Relaxed structures: amorphous Ge50As17S21Se12

A learned potential made each cell by melting and quenching, and DFT then relaxed it at 0 K.

A cell of the glass, with its volume free (As16Ge49S21Se12), relaxed in r2SCAN+rVV10:
98
Lattice="13.2902 0 0 0 13.2902 0 0 0 13.2902" pbc="T T T"
Ge 9.38 5.504 0.015
As 0.356 2.511 0.326
As 5.061 6.91 0.31
Ge 7.582 7.205 0.494
S 3.138 10.933 0.491
Ge 9.049 12.484 0.731
Ge 0.824 4.808 0.985
Ge 4.893 4.552 1.068
S 1.086 8.012 1.068
Ge 2.57 13.109 1.465
S 4.773 0.908 1.558
Ge 11.361 9.571 1.696
S 6.167 10.793 1.71
As 11.844 1.781 1.868
Ge 12.001 5.871 1.855
S 10.105 4.591 1.974
Ge 13.14 11.227 1.996
Se 8.265 0.886 2.231
Ge 9.062 10.365 2.159
Ge 2.033 9.86 2.297
Ge 2.776 4.665 2.435
Ge 3.945 8.091 2.458
Se 6.565 4.287 2.761
Ge 8.075 8.152 2.767
Ge 6.174 12.762 2.905
As 12.514 13.195 3.347
Se 11.719 7.756 3.372
Ge 5.924 9.216 3.363
Se 2.521 2.608 3.579
S 2.954 12.108 3.561
As 3.271 6.372 4.103
S 9.183 11.208 4.244
Ge 9.679 0.276 4.365
Ge 9.412 6.732 4.404
Ge 5.195 4.936 4.666
Ge 1.411 0.073 4.835
S 12.825 4.61 4.773
Ge 1.668 9.202 5.23
Ge 5.121 0.194 5.262
As 5.731 10.674 5.333
Se 9.363 3.369 5.369
Ge 4.125 2.728 5.489
S 7.402 0.705 5.72
S 6.778 6.19 5.738
Ge 13.166 2.664 5.938
S 0.675 11.306 6.024
Ge 11.008 5.128 6.164
Se 11.282 9.779 6.332
Ge 9.329 8.413 6.399
Ge 3.901 9.538 6.49
Ge 7.614 10.137 6.758
Se 1.132 7.522 6.984
Se 2.261 3.425 7.095
Ge 8.103 12.514 7.291
Ge 9.761 2.305 7.418
Se 10.379 13.241 7.388
Ge 4.543 0.214 7.776
Ge 6.346 5.832 7.947
Ge 12.617 8.633 7.927
S 11.696 3.366 7.967
Ge 4.977 7.924 8.141
Ge 1.245 11.651 8.18
As 5.676 3.487 8.44
As 3.644 11.23 8.375
Ge 2.604 1.602 8.705
S 6.72 9.286 8.733
S 0.641 0.409 8.786
Ge 9.445 7.736 8.857
As 6.717 0.054 9.118
Ge 7.854 2.326 9.135
S 11.632 7.027 9.115
S 8.228 5.824 9.186
S 13.245 10.282 9.407
Se 3.347 7.919 9.917
As 0.671 4.358 10.253
S 9.39 11.238 10.401
Ge 4.492 3.942 10.631
Ge 7.028 11.304 10.736
As 11.11 1.114 10.916
As 2.39 2.659 10.924
Ge 4.236 10.721 10.853
Ge 9.565 9.092 11.016
As 10.1 4.425 11.223
Se 3.91 13.266 11.331
As 8.931 2.295 11.414
Ge 3.813 6.192 11.505
Ge 12.239 3.196 11.68
Ge 1.85 10.756 11.823
As 1.32 5.921 12.04
Ge 0.782 8.509 12.173
S 7.695 8.943 12.308
As 6.063 3.387 12.465
S 7.329 12.912 12.507
Ge 11.599 8.893 12.559
Ge 5.509 0.978 12.73
Se 12.848 11.834 12.907
S 11.407 6.609 12.997
Ge 11.155 0.276 13.248

A cell of the glass, with its volume free (As18Ge51S21Se12), relaxed in r2SCAN+rVV10:
102
Lattice="13.6265 0 0 0 13.6265 0 0 0 13.6265" pbc="T T T"
As 1.041 5.194 0.047
Se 6.689 11.175 0.373
S 3.954 8.475 0.61
Ge 8.588 1.21 0.656
Ge 5.184 3.207 0.838
As 11.958 13.496 0.784
As 11.664 2.476 0.876
Se 8.296 4.962 0.938
Ge 9.538 12.456 0.962
Ge 0.558 10.426 1.133
Ge 12.751 8.43 1.414
S 1.861 0.765 1.496
As 10.449 9.247 1.484
Ge 2.717 9.654 2.065
Ge 3.385 2.221 2.233
Se 0.254 4.589 2.254
Ge 6.957 8.087 2.282
Ge 6.697 4.099 2.49
As 13.279 12.236 2.541
Ge 6.033 11.381 2.652
Se 3.683 11.736 2.696
As 10.745 5.352 2.879
As 8.087 2.112 2.999
As 9.436 7.557 3.061
Ge 11.358 10.825 3.198
Ge 2.193 3.949 3.485
Se 9.778 12.596 3.512
Ge 5.985 6.164 3.666
Ge 13.299 7.64 3.707
Ge 6.749 13.539 3.791
Ge 2.143 8.071 3.878
Ge 3.482 6.012 4.02
S 6.544 9.657 3.979
Ge 4.641 1.165 4.111
Ge 9.463 3.746 4.327
Ge 12.466 5.466 4.727
S 0.909 2.806 5.006
As 12.211 9.41 5.032
S 5.622 2.904 5.237
As 9.935 8.515 5.293
S 3.333 0.092 5.573
S 10.609 2.192 5.565
S 6.835 6.255 5.815
As 2.743 9.373 5.897
Se 6.954 13.077 6.105
As 8.493 4.87 6.32
As 10.568 6.349 6.278
Ge 3.346 5.854 6.44
Ge 9.059 11.842 6.414
Ge 2.296 1.853 6.531
Ge 4.059 3.515 6.722
As 4.458 7.975 7.091
Se 1.023 5.943 7.179
Ge 12.029 3.141 7.304
Ge 8.69 1.859 7.395
Se 12.759 0.741 7.61
Ge 1.333 8.272 7.568
S 11.718 10.892 7.74
Se 8.074 9.879 7.888
S 1.521 11.614 8.357
S 5.094 11.529 8.537
S 9.404 13.31 8.459
Ge 10.346 9.237 8.594
Ge 11.112 6.751 8.739
Ge 13.566 9.994 8.653
Ge 1.472 0.967 8.801
S 10.162 3.106 8.87
Ge 4.921 3.355 8.949
Ge 4.27 0.134 9.033
As 3.177 8.109 9.22
S 6.166 1.531 9.408
S 5.867 5.271 9.464
Ge 3.214 10.531 9.47
Ge 11.644 13.189 9.523
S 8.919 6.595 9.751
Ge 6.979 10.821 9.939
Se 2.716 3.126 10.015
Ge 7.824 4.445 10.466
Ge 8.215 12.973 10.633
Ge 11.018 1.827 10.677
Se 12.865 3.397 10.705
Ge 5.994 8.678 10.959
Ge 10.6 9.695 10.982
Ge 13.082 9.704 11.046
S 0.372 7.669 11.321
S 4.204 13.3 11.388
S 9.865 11.678 11.729
Ge 9.569 7.595 11.757
Ge 3.097 11.339 11.79
Ge 3.605 1.957 12.013
As 13.23 13.419 12.288
Ge 0.709 11.273 12.476
Ge 6.993 5.546 12.622
S 10.944 6.017 12.647
As 9.928 2.718 12.84
Ge 4.897 9.978 12.823
As 7.478 7.976 12.894
Ge 1.41 1.327 12.975
Ge 13.491 3.173 12.977
S 4.822 4.976 13.121
Ge 12.959 6.889 13.162
Se 6.304 1.265 13.575

A cell of the glass, with its volume free (As16Ge49S21Se12), relaxed in r2SCAN+rVV10:
98
Lattice="13.3129 0 0 0 13.3129 0 0 0 13.3129" pbc="T T T"
Ge 3.435 0.17 0.07
As 1.126 1.035 0.219
Se 2.849 7.428 0.176
Se 3.167 11.129 0.302
Ge 8.463 12.698 0.677
As 7.174 1.491 0.818
Ge 0.777 3.405 1.007
As 6.676 6.248 1.063
Se 11.908 7.232 1.218
Ge 0.852 11.581 1.188
Ge 4.862 7.957 1.398
Ge 2.824 4.92 1.513
Ge 6.179 10.072 1.466
Ge 5.08 0.587 1.823
Ge 11.633 13.113 1.753
As 9.947 4.173 2.052
Ge 9.647 9.639 2.281
Ge 11.232 2.127 2.75
As 9.456 12.084 2.802
S 7.576 8.955 2.851
Se 0.587 9.641 2.925
Ge 5.341 11.73 2.981
S 0.06 2.838 3.111
Ge 6.541 5.217 3.298
As 8.138 3.321 3.52
Ge 1.462 7.293 3.461
Se 4.013 7.999 3.684
S 1.69 13.003 3.804
As 4.743 1.612 4.015
Se 10.625 8.374 4.081
Ge 7.414 12.373 4.127
Ge 4.697 4.024 4.36
Ge 1.653 10.931 4.618
Ge 4.122 10.379 4.748
Ge 13.101 5.024 4.836
As 7.026 1.361 4.903
S 2.643 4.694 4.859
S 7.435 6.412 4.925
Se 10.739 1.651 5.099
Ge 2.591 0.98 5.565
Ge 9.442 3.58 5.624
Se 11.187 11.604 5.637
S 10.683 5.467 5.722
S 0.728 7.447 5.742
Ge 9.839 9.539 5.938
Ge 7.754 10.9 6.048
As 5.875 9.298 6.191
S 5.461 3.924 6.485
Ge 5.632 6.38 6.51
Ge 0.041 10.976 6.554
Se 4.121 12.629 6.717
Se 0.158 3.5 6.773
Ge 2.692 8.05 6.907
Ge 2.932 3.84 7.07
Se 0.48 13.219 7.444
S 8.403 3.168 7.564
Ge 10.501 13.218 7.644
S 8.162 12.393 7.73
Ge 10.552 8.202 7.935
Ge 11.114 5.792 7.981
S 3.217 6.079 8.164
S 7.048 6.419 8.416
Ge 12.514 9.556 8.423
Se 5.146 9.842 8.405
Ge 2.564 12.633 8.554
Ge 0.087 5.056 8.651
Ge 9.779 4.041 9.119
As 1.396 8.79 9.069
Ge 6.674 8.353 9.448
Ge 11.486 11.578 9.432
S 11.073 2.225 9.593
Ge 9.067 8.717 9.825
As 3.042 1.373 9.854
Ge 1.793 6.447 10.096
Ge 7.476 11.88 10.052
As 2.296 10.807 10.23
Ge 12.936 3.127 10.455
S 8.227 0.689 10.593
S 9.679 10.767 10.664
As 6.497 3.898 10.801
S 11.52 6.912 10.885
Ge 0.132 11.904 10.925
Ge 0.904 1.039 11.111
As 4.613 0.083 11.231
Ge 8.801 4.611 11.336
Ge 4.111 6.822 11.423
S 5.912 8.322 11.543
Ge 6.516 1.609 11.727
As 9.4 7.105 11.723
Ge 5.359 5.028 12.616
Ge 13.054 6.324 12.583
S 13.074 10.497 12.683
As 12.236 3.941 12.752
S 7.338 10.926 13.03
S 10.463 13.073 13.048
Ge 9.836 3.02 13.09
S 3.824 3.542 13.27
Ge 10.751 8.987 13.295

A cell of the glass, with its volume free (As18Ge51S21Se12), relaxed in r2SCAN+rVV10:
102
Lattice="13.5146 0 0 0 13.5146 0 0 0 13.5146" pbc="T T T"
S 2.151 3.74 0.145
Ge 9.46 3.198 0.501
Se 11.833 3.874 0.501
As 9.449 12.735 0.853
Ge 10.254 7.254 1.048
Ge 13.493 7.693 1.034
Ge 4.384 9.869 1.011
Ge 13.227 10.175 1.253
Ge 2.521 11.413 1.339
Ge 3.688 7.463 1.384
Se 12.978 0.44 1.54
Ge 6.73 9.856 1.682
As 7.927 4.735 1.784
Ge 6.114 3.112 1.851
Ge 11.603 12.01 1.914
As 9.771 1.331 2.148
S 3.051 13.451 2.068
S 10.026 8.982 2.533
Ge 8.025 11.703 2.651
S 6.513 7.861 2.791
As 10.753 5.623 2.863
S 1.285 10.392 2.905
Ge 7.48 1.473 2.988
S 6.343 13.099 3.029
Ge 1.155 0.284 3.238
As 4.211 3.563 3.289
As 12.929 6.796 3.311
Ge 3.29 5.9 3.372
Ge 1.02 5 3.755
Ge 1.133 2.52 4.285
Ge 9.66 7.496 4.328
As 11.12 12.535 4.271
Se 4.712 10.729 4.582
As 9.265 10.981 4.623
Ge 5.647 8.534 4.873
As 5.824 4.28 5.05
Ge 7.469 2.416 5.216
As 12.622 10.831 5.156
S 4.011 0.482 5.348
Ge 0.93 12.497 5.437
Se 12.638 2.102 5.537
S 9.294 3.647 5.541
Ge 3.643 7.192 5.51
As 1.547 8.511 5.699
S 11.294 7.965 5.882
Ge 2.621 10.703 5.876
Ge 7.802 8.2 6.048
Ge 2.546 1.979 6.257
Se 1.005 4.901 6.552
Ge 8.626 12.057 6.716
As 7.192 0.531 6.923
As 4.347 3.635 6.87
Ge 0.436 0.805 7.191
Ge 4.938 13.093 7.209
Ge 3.193 5.685 7.432
Ge 11.74 10.889 7.449
Se 7.131 6.368 7.459
Ge 10.851 6.415 7.501
Ge 8.986 4.674 7.64
As 10.677 13.106 7.644
As 7.754 10 7.823
Ge 3.726 11.032 8.032
Ge 13.216 6.246 8.2
Ge 1.107 8.319 8.159
Ge 7.988 2.129 8.637
S 4.633 9.058 8.59
Ge 10.006 9.667 8.726
Ge 5.545 2.771 8.85
Se 0.061 10.382 8.845
S 4.105 1.002 8.854
Ge 12.434 2.006 9.158
S 10.33 7.59 9.423
Se 2.532 11.912 9.869
Ge 3.078 6.008 9.966
S 0.94 2.95 10.067
Ge 2.831 8.575 10.114
Ge 10.172 13.038 10.065
Ge 0.625 5.179 10.315
S 6.72 11.477 10.279
Se 10.625 4.267 10.452
Ge 4.723 4.193 10.688
As 8.122 0.825 10.799
Se 10.19 10.777 10.854
Ge 4.361 13.183 10.857
Se 12.167 0.387 11.012
As 7.098 4.912 11.043
Ge 6.474 9.276 11.157
Ge 8.786 3.103 11.614
Ge 12.147 5.273 12.038
S 2.738 0.861 12.175
S 4.529 10.226 12.302
Ge 0.711 2.177 12.522
Ge 3.819 2.801 12.539
Ge 6.37 12.032 12.536
As 11.885 7.631 12.762
S 8.774 7.082 12.882
Se 1.012 11.184 13.014
S 7.787 10.021 13.196
Ge 7.031 5.76 13.317
S 4.841 6.288 13.299
S 5.72 2.016 13.48
S 1.889 7.373 13.489

A cell of the glass, with its volume free (As16Ge49S21Se12), relaxed in r2SCAN+rVV10:
98
Lattice="13.3244 0 0 0 13.3244 0 0 0 13.3244" pbc="T T T"
S 9.278 3.567 0.037
As 8.079 7.469 0.512
Se 7.632 0.452 0.616
S 4.754 5.209 0.555
Ge 6.056 3.224 0.777
Ge 10.563 7.398 0.873
S 4.558 8.717 0.908
Ge 5.848 10.698 0.884
Ge 0.206 12.142 0.905
Se 12.547 3.64 1.099
As 1.647 10.147 1.215
Ge 11.237 11.331 1.345
Ge 9.887 0.993 1.365
As 2.282 2.266 1.406
S 4.161 12.505 1.555
Ge 4.611 1.466 1.907
S 1.115 6.825 2.225
Ge 12.054 5.624 2.43
As 1.197 0.338 2.513
Se 11.294 9.153 2.471
Ge 7.342 6.489 2.656
S 9.856 12.352 2.748
As 7.147 4.031 2.913
Ge 5.078 7.723 2.857
Ge 9.271 2.637 3.355
As 3.51 4.196 3.392
As 12.39 1.083 3.458
Ge 2.864 12 3.553
Ge 2.95 6.539 3.699
Ge 9.037 9.42 3.777
S 5.621 9.766 3.827
As 5.375 1.353 4.252
Se 10.901 4.257 4.42
Se 8.835 7.034 4.43
S 0.029 10.993 4.414
Ge 5.557 3.794 4.917
Ge 12.86 2.859 5.025
As 7.825 12.835 5.115
As 3.201 0.78 5.154
Ge 2.083 3.313 5.182
Se 12.907 7.285 5.153
Ge 12.376 12.815 5.304
Se 8.781 1.66 5.575
Ge 12.538 9.51 5.915
S 5.155 7.213 6.036
Ge 2.089 7.292 6.008
Ge 5.218 9.455 5.989
S 10.229 9.75 5.96
Ge 10.06 12.082 5.953
S 3.268 10.475 6.508
Ge 1.958 4.911 7.041
Ge 3.994 12.593 6.959
S 0.243 0.088 7.139
S 8.259 4.459 7.075
Ge 6.488 12.468 7.206
Ge 12.234 6.082 7.341
Ge 12.546 2.139 7.396
Se 6.983 10.132 7.371
Ge 9.664 6.005 7.975
As 0.217 9.966 8.04
Ge 5.428 6.768 8.246
S 9.988 12.462 8.223
S 5.141 2.808 8.263
Ge 3.964 4.759 8.468
Ge 10.395 1.471 8.565
Ge 0.171 4.116 8.634
Ge 8.306 3.109 9.008
As 13.209 7.698 9.016
S 3.103 13.052 8.968
Ge 11.371 10.684 9.135
S 4.131 8.354 9.17
Ge 7.665 6.866 9.283
Se 6.876 0.018 9.395
S 10.363 4.44 9.612
Ge 4.733 1.083 9.659
Ge 10.906 8.037 9.984
S 3.205 5.079 10.611
Se 7.634 8.813 10.683
As 7.056 4.942 10.758
Se 11.228 1.24 10.866
Ge 1.277 3.606 10.897
Ge 12.076 12.301 10.903
S 1.592 9.359 11.002
Ge 5.26 8.49 11.138
Ge 11.01 5.904 11.341
S 4.345 1.413 11.815
Ge 5.069 5.969 11.822
Se 4.864 10.895 11.766
Ge 0.924 12.837 11.986
Ge 2.101 1.681 12.269
Ge 7.587 2.306 12.306
As 11.384 8.882 12.299
Ge 2.488 10.948 12.341
Ge 8.775 5.542 12.436
As 10.358 11.122 12.397
Ge 13.103 4.891 12.478
Ge 0.481 8.737 12.856
As 1.492 6.55 13.319

A cell of the glass, with its volume free (As18Ge51S21Se12), relaxed in r2SCAN+rVV10:
102
Lattice="13.6073 0 0 0 13.6073 0 0 0 13.6073" pbc="T T T"
S 5.268 2.951 0.024
Ge 7.672 6.566 0.152
As 11.638 9.434 0.164
Ge 1.657 5.312 0.301
Ge 1.857 10.102 0.277
Ge 8.555 12.21 0.35
Ge 11.72 5.322 0.467
Ge 0.747 3.021 0.627
As 1.989 12.563 0.611
As 13.122 13.108 0.769
Se 7.337 8.895 0.937
Ge 7.78 2.341 1.012
Ge 5.744 5.019 0.958
Se 12.056 3.099 1.337
Ge 0.041 8.914 1.504
Ge 6.293 12.091 1.459
Se 3.575 5.978 1.584
As 9.78 6.432 1.573
Ge 10.294 10.967 1.576
Ge 13.557 6.438 1.682
S 1.873 1.795 2.136
As 5.169 0.368 2.722
Se 3.563 10.057 2.685
Ge 8.69 9.675 2.814
As 11.868 12.343 2.812
Ge 3.14 12.442 2.837
As 9.282 4.52 3.111
Ge 6.854 4.805 3.189
Ge 4.17 3.072 3.312
Ge 13.104 10.324 3.446
S 6.226 6.95 3.451
Ge 0.221 0.945 3.616
Ge 6.787 10.917 3.622
Ge 0.197 5.487 3.943
S 8.665 0.598 4.471
S 9.432 8.539 4.591
Ge 6.631 13.173 4.568
S 6.097 3.417 4.728
Ge 0.613 3.192 4.818
As 2.054 6.821 4.843
Ge 11.68 8.897 4.863
As 2.059 13.233 4.881
Ge 3.123 9.275 5.025
Ge 1.245 10.937 5.018
S 2.851 3.086 5.318
Ge 12.043 6.525 5.295
Ge 9.755 5.573 5.364
As 5.662 9.78 5.401
Ge 5.637 7.241 5.661
Ge 3.823 5.262 6.143
Se 10.865 3.34 6.246
Ge 9.324 13.495 6.493
S 5.799 13.139 6.698
Se 11.676 13.489 6.703
Ge 7.766 6.533 6.775
S 8.969 11.352 6.886
Ge 13.201 3.951 6.973
S 11.805 9.725 6.999
Ge 6.739 11.119 7.101
Ge 1.307 6.961 7.185
As 0.234 10.602 7.234
As 12.637 6.246 7.651
Se 1.501 0.8 7.866
Se 8.228 1.383 7.995
S 8.602 8.197 8.123
S 2.652 5.5 8.191
As 6.979 4.738 8.295
Se 1.727 9.065 8.292
Ge 10.083 2.786 8.491
S 5.01 8.005 8.755
Ge 0.164 2.537 8.891
Ge 6.785 9.385 8.867
Ge 0.606 12.492 9.013
Ge 11.834 13.153 9.132
As 9.044 4.691 9.647
Ge 6.136 6.406 9.915
Se 11.452 9.16 10.041
As 11.728 1.819 10.101
Se 3.817 2.397 10.061
S 3.856 11.1 10.134
Ge 1.649 3.397 10.695
Ge 10.828 11.393 10.695
S 7.173 12.89 10.666
Ge 8.909 0.757 10.931
Ge 2.097 12.309 11.046
Ge 7.876 3.074 11.133
Ge 7.075 9.47 11.3
Ge 5.402 3.529 11.396
As 8.052 7.231 11.362
S 4.673 5.652 11.455
As 1.185 5.788 11.523
As 12.267 5.552 11.655
Ge 8.493 11.394 11.664
S 0.75 10.364 11.761
Ge 10.825 7.745 11.922
Ge 4.812 10.315 11.998
Se 0.897 1.725 12.257
Ge 12.5 11.413 12.61
S 3.521 8.807 13.05
S 8.633 3.893 13.106
S 4.871 12.172 13.323
S 9.16 0.735 13.502
